Relaxed crystal structures

Ni2CoGa (I4/mmm), relaxed in PBE:
{"group": "I4/mmm", "cell": {"a": 3.614, "c": 7.074}, "sites": [["Ga", "2a", 0, 0, 0], ["Co", "2b", 0, 0, 0.5], ["Ni", "4d", 0, 0.5, 0.25]]}

Ni2CoGa (P4/mmm), relaxed in r2SCAN:
{"group": "P4/mmm", "cell": {"a": 3.607, "c": 3.482}, "sites": [["Ga", "1a", 0, 0, 0], ["Co", "1c", 0.5, 0.5, 0], ["Ni", "2e", 0, 0.5, 0.5]]}

CoNi2Pt (I4/mmm), relaxed in r2SCAN:
{"group": "I4/mmm", "cell": {"a": 3.62, "c": 7.29}, "sites": [["Pt", "2a", 0, 0, 0], ["Co", "2b", 0, 0, 0.5], ["Ni", "4d", 0, 0.5, 0.25]]}

Ni2MnSi (Fm-3m), relaxed in r2SCAN:
{"group": "Fm-3m", "cell": {"a": 5.663}, "sites": [["Si", "4a", 0, 0, 0], ["Mn", "4b", 0.5, 0.5, 0.5], ["Ni", "8c", 0.25, 0.25, 0.25]]}

MnCoNi2 (P4/mmm), relaxed in r2SCAN:
{"group": "P4/mmm", "cell": {"a": 3.628, "c": 3.469}, "sites": [["Mn", "1a", 0, 0, 0], ["Co", "1c", 0.5, 0.5, 0], ["Ni", "2e", 0, 0.5, 0.5]]}

MnCoNi2 (I4/mmm), relaxed in r2SCAN:
{"group": "I4/mmm", "cell": {"a": 3.617, "c": 6.951}, "sites": [["Mn", "2a", 0, 0, 0], ["Co", "2b", 0, 0, 0.5], ["Ni", "4d", 0, 0.5, 0.25]]}

MnNi2Pt (P4/mmm), relaxed in r2SCAN:
{"group": "P4/mmm", "cell": {"a": 3.692, "c": 3.682}, "sites": [["Mn", "1a", 0, 0, 0], ["Pt", "1c", 0.5, 0.5, 0], ["Ni", "2e", 0, 0.5, 0.5]]}

MnNi2Pt (P4/mmm), relaxed in PBE:
{"group": "P4/mmm", "cell": {"a": 3.702, "c": 3.708}, "sites": [["Mn", "1a", 0, 0, 0], ["Pt", "1c", 0.5, 0.5, 0], ["Ni", "2e", 0, 0.5, 0.5]]}

MnNi2Pd (P4/mmm), relaxed in r2SCAN:
{"group": "P4/mmm", "cell": {"a": 3.693, "c": 3.658}, "sites": [["Mn", "1a", 0, 0, 0], ["Pd", "1c", 0.5, 0.5, 0], ["Ni", "2e", 0, 0.5, 0.5]]}

MnNi2Cu (P4/mmm), relaxed in r2SCAN:
{"group": "P4/mmm", "cell": {"a": 3.633, "c": 3.465}, "sites": [["Mn", "1a", 0, 0, 0], ["Cu", "1c", 0.5, 0.5, 0], ["Ni", "2e", 0, 0.5, 0.5]]}
